Relaxed structures from a DFT study of H on O's site in a stack of monoclinic HfO2(010) between TiN(001) electrodes with 3.7 more O per nm²

They can include metastable forms and reference structures, such as a clean host or a free molecule. Learned potentials proposed many of the starting structures, and made any amorphous part.

A periodic cell (HHf56N60O119Ti60), relaxed in r2SCAN:
296
Lattice="10.59 0 0 3.6134 10.0883 0 -0.6001 1.0899 30.2853" pbc="T T T"
N 4.671 1.221 0.085
N 11.138 2.073 0.11
N 7.021 2.888 0.093
N 2.928 3.761 0.054
N 9.386 4.549 0.115
N 11.79 6.213 0.089
N 7.655 7.097 0.096
N 3.526 7.965 0.081
N 10.009 8.754 0.124
N 5.919 9.672 0.058
N 5.301 5.442 0.164
Ti 8.768 0.363 2.132
N 6.72 0.793 2.111
N 2.603 1.648 2.12
N 9.082 2.467 2.123
N 4.969 3.314 2.12
N 11.454 4.154 2.126
N 3.234 5.849 2.129
N 9.706 6.662 2.123
N 5.597 7.544 2.112
N 12.066 8.351 2.117
N 7.963 9.206 2.138
N 3.846 10.053 2.107
Ti 4.673 1.201 2.169
Ti 11.135 2.069 2.151
Ti 7.02 2.903 2.181
Ti 2.915 3.747 2.174
Ti 9.392 4.559 2.182
N 7.337 4.995 2.15
Ti 5.296 5.431 2.202
Ti 11.764 6.242 2.186
Ti 7.649 7.104 2.194
Ti 3.541 7.956 2.177
Ti 10.005 8.77 2.18
Ti 5.91 9.649 2.167
Ti 4.966 3.311 4.249
Ti 5.593 7.54 4.239
Ti 12.065 8.373 4.242
N 8.769 0.375 4.265
Ti 6.719 0.789 4.268
N 4.657 1.218 4.27
Ti 2.594 1.646 4.274
N 11.134 2.06 4.276
Ti 9.085 2.463 4.267
N 7.025 2.892 4.276
N 2.913 3.744 4.269
Ti 11.453 4.15 4.301
N 9.392 4.571 4.274
Ti 7.334 4.984 4.303
N 5.281 5.423 4.275
Ti 3.229 5.851 4.278
N 11.759 6.261 4.27
Ti 9.698 6.673 4.263
N 7.646 7.1 4.265
N 3.535 7.952 4.267
N 10.014 8.779 4.272
Ti 7.962 9.212 4.293
N 5.902 9.631 4.265
Ti 3.842 10.06 4.275
Ti 5.278 5.419 6.346
Ti 7.631 7.092 6.339
Ti 8.768 0.366 6.391
N 6.71 0.787 6.421
Ti 4.641 1.234 6.372
N 2.594 1.642 6.43
Ti 0.545 2.071 6.41
N 9.081 2.47 6.434
Ti 7.017 2.873 6.374
N 4.964 3.318 6.404
Ti 2.922 3.753 6.361
N 11.451 4.172 6.424
Ti 9.386 4.567 6.364
N 7.33 4.979 6.429
N 3.221 5.862 6.418
Ti 11.753 6.28 6.354
N 9.693 6.674 6.412
N 5.59 7.528 6.391
Ti 3.536 7.965 6.359
N 12.063 8.368 6.416
Ti 10.012 8.776 6.367
N 7.958 9.209 6.421
Ti 5.907 9.62 6.36
N 3.845 10.056 6.419
N 8.766 0.362 8.432
N 2.918 3.77 8.417
N 5.272 5.427 8.444
N 7.626 7.081 8.377
N 3.542 7.974 8.428
N 5.906 9.635 8.448
N 4.642 1.214 8.456
N 7.008 2.851 8.486
Ti 11.49 4.258 8.547
N 9.401 4.558 8.46
N 11.727 6.309 8.451
N 9.999 8.761 8.491
Ti 6.734 0.819 8.567
Ti 2.569 1.607 8.558
N 0.554 2.095 8.607
Ti 9.132 2.491 8.597
Ti 7.297 4.922 8.565
Ti 3.262 5.934 8.561
Ti 9.635 6.628 8.553
Ti 5.691 7.503 8.635
Ti 7.969 9.247 8.555
Ti 3.823 9.979 8.565
Ti 4.873 3.331 8.652
Ti 11.981 8.342 8.679
O 9.263 6.657 10.448
O 5.795 7.572 10.448
O 4.854 3.275 10.463
O 11.781 4.319 10.518
O 7.313 4.554 10.482
O 3.216 6.343 10.459
O 8.152 9.308 10.516
O 6.968 0.82 10.579
O 2.36 1.549 10.622
O 9.232 2.26 10.583
O 11.77 8.535 10.607
O 3.611 9.864 10.55
Hf 0.617 2.499 11.197
Hf 6.5 2.721 11.354
Hf 4.191 8.016 11.449
Hf 9.806 8.378 11.394
Hf 12.42 10.425 11.617
Hf 7.123 10.498 11.884
Hf 2.565 5.196 11.981
Hf 8.102 5.64 11.962
O 5.139 1.485 12.479
O 10.389 1.423 12.699
O 4.141 6.507 12.778
O 9.598 6.8 12.813
O 5.639 9.132 12.759
O 10.989 9.244 12.925
O 7.723 1.677 13.018
O 1.161 3.854 12.961
O 6.541 4.067 12.951
O 9.102 4.271 13.017
O 2.979 9.04 12.976
O 3.771 4.053 13.107
O 8.349 9.144 13.052
O 12.187 6.46 13.192
O 6.871 6.587 13.195
O 2.524 1.423 13.387
Hf 5.246 5.368 13.985
Hf 10.571 5.406 13.999
Hf 4.442 10.416 14.007
Hf 9.72 10.522 13.979
Hf 7.899 3.219 14.43
Hf 7.048 8.202 14.431
Hf 12.319 8.177 14.412
Hf 2.572 3.128 14.507
O 6.191 2.127 15.115
O 5.377 7.104 15.171
O 10.695 7.102 15.22
O 0.871 2.017 15.251
O 9.334 4.519 15.534
O 3.164 9.573 15.519
O 5.843 9.556 15.546
O 8.499 9.614 15.524
O 11.134 9.59 15.514
O 1.366 4.537 15.565
O 4.041 4.536 15.564
O 6.692 4.56 15.57
O 8.773 2.072 15.925
O 2.716 7.113 15.86
O 8.021 7.138 15.863
O 3.559 2.074 15.95
Hf 10.523 3.141 16.619
Hf 5.261 3.153 16.61
Hf 4.42 8.156 16.59
Hf 9.708 8.216 16.579
Hf 2.646 5.412 17.028
Hf 7.949 5.434 17.035
Hf 7.12 10.445 17.034
Hf 12.44 10.41 16.968
O 5.269 1.419 17.735
O 4.351 6.476 17.747
O 9.648 6.506 17.744
O 10.38 1.455 17.826
O 1.205 4.035 18.087
O 6.523 4.018 18.099
O 3.028 9.058 18.145
O 5.671 9.071 18.075
O 10.99 9.214 18.063
O 3.864 4.025 18.163
O 9.141 4.04 18.172
O 8.325 9.059 18.161
O 2.544 1.434 18.488
H 7.822 1.489 18.505
O 6.996 6.477 18.493
O 12.292 6.5 18.486
Hf 5.278 5.411 19.194
Hf 10.587 5.436 19.194
Hf 9.711 10.442 19.238
Hf 4.454 10.454 19.199
Hf 2.583 3.156 19.627
Hf 7.034 8.19 19.626
Hf 12.354 8.199 19.641
Hf 7.886 3.246 19.676
O 0.894 2.08 20.346
O 6.213 2.104 20.284
O 5.326 7.123 20.33
O 10.621 7.162 20.314
O 1.36 4.542 20.747
O 4.017 4.546 20.671
O 9.307 4.565 20.684
O 3.186 9.579 20.665
O 5.82 9.573 20.737
O 8.463 9.593 20.656
O 11.122 9.613 20.72
O 6.671 4.552 20.759
O 8.851 2.078 21.005
O 3.534 2.086 21.061
O 2.683 7.124 21.079
O 7.98 7.14 21.081
Hf 5.22 3.162 21.788
Hf 10.531 3.157 21.788
Hf 4.384 8.187 21.79
Hf 9.68 8.203 21.8
Hf 2.623 5.406 22.242
Hf 7.063 10.466 22.219
Hf 12.388 10.485 22.222
Hf 7.923 5.466 22.265
O 5.165 1.449 22.874
O -0.118 1.468 22.958
O 4.315 6.483 22.963
O 9.618 6.518 22.966
O 1.201 4.011 23.285
O 3.84 3.993 23.294
O 6.486 4.064 23.283
O 9.154 4.066 23.327
O 2.992 9.087 23.295
O 5.629 9.06 23.264
O 8.28 9.085 23.259
O 10.962 9.082 23.252
O 7.823 1.511 23.585
O 1.63 6.506 23.604
O 2.505 1.41 23.688
O 6.953 6.518 23.664
Hf 9.754 10.488 24.325
Hf 5.279 5.415 24.392
Hf 10.598 5.411 24.398
Hf 4.412 10.397 24.396
Hf 2.607 3.095 24.835
Hf 7.893 3.203 24.813
Hf 12.344 8.198 24.823
Hf 7.076 8.252 24.845
O 6.189 2.101 25.445
O 5.455 7.027 25.636
O 10.726 7.147 25.626
O 8.554 9.557 25.722
O 0.994 1.848 25.813
O 3.979 4.47 25.77
O 3.218 9.343 25.812
O 1.34 4.369 25.889
O 9.357 4.574 25.863
O 5.781 9.548 25.878
O 11.164 9.755 25.864
O 2.732 6.812 26.01
O 8.917 2.102 26.126
O 6.691 4.482 26.068
O 8.181 7.108 26.051
O 3.575 2.041 26.338
Hf 9.763 8.407 26.84
Hf 5.204 3.115 26.938
Hf 4.224 7.978 26.864
Hf 10.496 3.186 27.205
Hf 2.524 5.237 27.422
Hf 8.132 5.594 27.372
Hf 5.831 10.897 27.465
Hf 8.093 1.023 27.619
O 10.065 1.264 28.244
O 6.355 1.977 28.206
O 1.745 2.703 28.249
O 11.155 5.077 28.218
O 8.718 3.751 28.28
O 4.173 4.306 28.308
O 5.015 9.062 28.345
O 11.137 9.292 28.308
O 6.531 6.04 28.381
O 3.064 6.956 28.377
O 9.114 7.266 28.367
O 7.475 10.344 28.363
Ti 10.937 5.271 30.141
N 8.159 1.43 30.224
Ti 6.636 6.11 30.191
Ti 7.454 10.282 30.171
Ti 3.193 11.121 30.226
Ti 6.145 1.918 30.266
Ti 1.979 2.705 30.258
Ti 8.505 3.634 30.259
Ti 4.357 4.365 30.268
Ti 2.692 6.985 30.271
Ti 9.065 7.678 30.263
Ti 5.03 8.692 30.259
Ti 11.426 9.354 30.275

A periodic cell (HHf56N60O119Ti60), relaxed in HSE06:
296
Lattice="10.59 0 0 3.6134 10.0883 0 -0.6001 1.0899 30.2853" pbc="T T T"
Ti 6.743 0.855 0.017
Ti 2.569 1.594 0.005
Ti 9.11 2.563 0.02
Ti 4.944 3.272 0.021
Ti 3.304 5.904 0.015
Ti 9.657 6.572 0.006
Ti 5.637 7.61 0.009
Ti 12.011 8.262 0.034
N 4.669 1.224 0.129
N 7.022 2.883 0.133
N 2.93 3.763 0.094
N 11.791 6.21 0.12
N 7.656 7.094 0.124
N 3.522 7.972 0.113
N 5.907 9.673 0.107
N 11.141 2.072 0.161
N 9.391 4.548 0.153
N 5.3 5.444 0.194
N 10.005 8.751 0.164
N 6.719 0.793 2.111
N 2.602 1.648 2.122
N 9.084 2.471 2.126
N 4.966 3.318 2.123
N 11.457 4.155 2.132
N 3.235 5.853 2.13
N 9.705 6.659 2.124
N 5.598 7.544 2.112
N 12.063 8.344 2.12
N 7.963 9.203 2.144
N 3.841 10.052 2.11
Ti 8.762 0.357 2.179
Ti 4.675 1.198 2.209
Ti 11.138 2.075 2.19
Ti 7.014 2.919 2.221
Ti 2.92 3.756 2.213
Ti 9.394 4.567 2.221
N 7.335 4.997 2.155
Ti 5.296 5.439 2.232
Ti 11.767 6.241 2.219
Ti 7.646 7.099 2.224
Ti 3.54 7.949 2.215
Ti 9.998 8.757 2.216
Ti 5.91 9.641 2.209
Ti 4.96 3.304 4.247
Ti 5.596 7.546 4.232
Ti 12.064 8.385 4.23
N 8.769 0.376 4.273
Ti 6.722 0.788 4.267
N 4.656 1.217 4.271
Ti 2.591 1.647 4.277
N 11.134 2.058 4.269
Ti 9.086 2.454 4.253
N 7.025 2.89 4.277
N 2.913 3.744 4.27
Ti 11.452 4.137 4.313
N 9.392 4.568 4.274
Ti 7.33 4.977 4.31
N 5.281 5.424 4.275
Ti 3.229 5.848 4.28
N 11.758 6.261 4.27
Ti 9.697 6.674 4.263
N 7.645 7.099 4.266
N 3.534 7.954 4.268
N 10.013 8.779 4.272
Ti 7.966 9.219 4.295
N 5.902 9.633 4.264
Ti 3.84 10.069 4.291
Ti 4.638 1.236 6.333
Ti 7.015 2.882 6.333
Ti 2.929 3.766 6.326
Ti 9.386 4.574 6.327
Ti 5.281 5.424 6.317
Ti 11.75 6.282 6.323
Ti 7.63 7.084 6.309
Ti 3.534 7.956 6.321
Ti 10.006 8.766 6.329
Ti 5.913 9.603 6.32
Ti 8.765 0.358 6.352
N 6.71 0.787 6.42
N 2.594 1.641 6.431
Ti 0.551 2.077 6.364
N 9.085 2.47 6.433
N 4.964 3.32 6.398
N 11.454 4.179 6.421
N 7.328 4.979 6.429
N 3.222 5.864 6.417
N 9.691 6.67 6.411
N 5.591 7.526 6.388
N 12.059 8.367 6.411
N 7.96 9.204 6.419
N 3.842 10.052 6.417
N 7.627 7.079 8.347
N 8.762 0.363 8.381
N 4.643 1.21 8.413
N 7.018 2.85 8.437
N 2.921 3.772 8.377
N 9.404 4.551 8.428
N 5.271 5.429 8.417
N 11.726 6.312 8.421
N 3.536 7.974 8.39
N 5.905 9.639 8.409
Ti 6.742 0.838 8.535
Ti 2.572 1.58 8.522
Ti 11.504 4.261 8.504
Ti 7.29 4.915 8.531
Ti 3.27 5.949 8.532
Ti 9.623 6.619 8.524
N 9.996 8.759 8.45
Ti 7.98 9.25 8.519
Ti 3.817 9.961 8.519
N 0.56 2.097 8.571
Ti 9.14 2.513 8.575
Ti 4.86 3.336 8.603
Ti 5.701 7.502 8.592
Ti 11.961 8.331 8.645
O 4.848 3.259 10.408
O 3.208 6.35 10.43
O 9.258 6.651 10.416
O 5.783 7.596 10.399
O 6.981 0.863 10.529
O 9.261 2.255 10.529
O 1.21 4.302 10.48
O 7.312 4.542 10.457
O 8.168 9.314 10.485
O 3.594 9.844 10.501
O 2.371 1.521 10.573
O 11.743 8.55 10.564
Hf 0.637 2.483 11.141
Hf 6.468 2.728 11.341
Hf 4.191 8.014 11.419
Hf 9.801 8.361 11.374
Hf 12.419 10.43 11.578
Hf 8.097 5.629 11.94
Hf 7.125 10.481 11.861
Hf 2.562 5.199 11.957
O 5.134 1.475 12.46
O 10.399 1.413 12.644
O 4.14 6.502 12.747
O 5.638 9.135 12.74
O 9.594 6.789 12.784
O 1.164 3.869 12.939
O 6.538 4.073 12.938
O 2.974 9.043 12.948
O 10.985 9.249 12.895
O 7.718 1.681 12.994
O 9.092 4.276 13.017
O 8.344 9.143 13.035
O 3.765 4.063 13.093
O 12.182 6.46 13.174
O 6.871 6.584 13.178
O 2.514 1.43 13.349
Hf 5.241 5.374 13.972
Hf 10.57 5.404 13.987
Hf 4.441 10.422 13.979
Hf 9.723 10.521 13.96
Hf 7.893 3.217 14.418
Hf 7.046 8.195 14.419
Hf 12.318 8.173 14.389
Hf 2.566 3.127 14.485
O 6.193 2.122 15.103
O 0.867 2.02 15.226
O 5.376 7.106 15.155
O 10.693 7.103 15.201
O 9.332 4.512 15.529
O 3.166 9.567 15.499
O 5.843 9.552 15.531
O 8.5 9.606 15.511
O 11.137 9.581 15.497
O 1.365 4.529 15.556
O 4.039 4.531 15.553
O 6.69 4.551 15.565
O 2.716 7.116 15.85
O 3.56 2.074 15.935
O 8.777 2.07 15.913
O 8.02 7.137 15.859
Hf 10.521 3.137 16.612
Hf 5.257 3.151 16.602
Hf 4.418 8.157 16.58
Hf 9.707 8.212 16.57
Hf 12.445 10.406 16.949
Hf 2.646 5.415 17.018
Hf 7.95 5.433 17.029
Hf 7.121 10.447 17.023
O 5.262 1.42 17.731
O 4.348 6.476 17.737
O 9.645 6.504 17.739
O 10.378 1.452 17.814
O 1.204 4.042 18.083
O 6.521 4.023 18.098
O 3.029 9.063 18.137
O 5.672 9.078 18.068
O 10.99 9.224 18.054
O 3.861 4.032 18.16
O 9.14 4.044 18.174
O 8.325 9.067 18.158
O 2.541 1.434 18.484
H 7.821 1.493 18.502
O 6.995 6.474 18.494
O 12.29 6.499 18.484
Hf 5.278 5.415 19.194
Hf 10.59 5.439 19.194
Hf 9.711 10.444 19.238
Hf 4.457 10.458 19.197
Hf 2.583 3.154 19.627
Hf 7.034 8.188 19.626
Hf 12.354 8.199 19.639
Hf 7.883 3.248 19.68
O 0.896 2.082 20.346
O 6.216 2.105 20.288
O 5.328 7.127 20.328
O 10.625 7.164 20.314
O 4.019 4.539 20.673
O 9.309 4.56 20.691
O 3.186 9.575 20.663
O 5.823 9.57 20.739
O 8.466 9.587 20.658
O 11.124 9.609 20.721
O 1.362 4.536 20.753
O 6.672 4.547 20.768
O 8.852 2.083 21.017
O 3.538 2.088 21.068
O 2.686 7.127 21.084
O 7.983 7.141 21.09
Hf 5.219 3.161 21.799
Hf 10.532 3.156 21.798
Hf 4.383 8.189 21.795
Hf 9.68 8.201 21.808
Hf 2.625 5.411 22.248
Hf 7.068 10.469 22.227
Hf 12.39 10.489 22.229
Hf 7.928 5.466 22.274
O 5.165 1.45 22.89
O -0.118 1.468 22.965
O 4.316 6.485 22.967
O 9.621 6.516 22.974
O 1.201 4.018 23.299
O 3.84 4.004 23.306
O 6.488 4.069 23.298
O 9.155 4.071 23.347
O 2.993 9.094 23.299
O 5.633 9.07 23.27
O 8.283 9.09 23.269
O 10.963 9.091 23.259
O 7.829 1.509 23.61
O 1.633 6.503 23.623
O 2.506 1.414 23.703
O 6.956 6.516 23.679
Hf 9.761 10.49 24.346
Hf 5.281 5.422 24.403
Hf 10.6 5.413 24.419
Hf 4.419 10.4 24.408
Hf 7.896 3.199 24.84
Hf 12.346 8.199 24.835
Hf 2.605 3.096 24.853
Hf 7.082 8.246 24.858
O 6.201 2.093 25.485
O 10.73 7.146 25.641
O 5.455 7.031 25.651
O 8.561 9.547 25.735
O 1 1.844 25.837
O 3.985 4.472 25.787
O 3.228 9.337 25.812
O 1.344 4.364 25.918
O 9.362 4.572 25.891
O 5.785 9.542 25.89
O 11.162 9.74 25.886
O 2.735 6.824 26.039
O 6.693 4.479 26.087
O 8.181 7.113 26.083
O 8.909 2.113 26.178
O 3.58 2.051 26.357
Hf 4.23 7.989 26.886
Hf 9.766 8.402 26.864
Hf 5.204 3.132 26.961
Hf 10.497 3.181 27.245
Hf 2.528 5.253 27.442
Hf 8.132 5.595 27.402
Hf 5.864 10.889 27.479
Hf 8.07 1.036 27.669
O 10.031 1.269 28.298
O 6.344 2.004 28.255
O 1.73 2.657 28.299
O 8.734 3.771 28.329
O 4.155 4.298 28.34
O 11.182 5.061 28.26
O 11.116 9.309 28.346
O 6.542 6.015 28.43
O 3.069 6.961 28.409
O 9.121 7.258 28.397
O 5.016 9.075 28.371
O 7.481 10.359 28.42
Ti 10.958 5.281 30.177
Ti 6.625 6.11 30.233
Ti 7.467 10.277 30.223
Ti 3.182 11.1 30.248
N 8.151 1.428 30.263
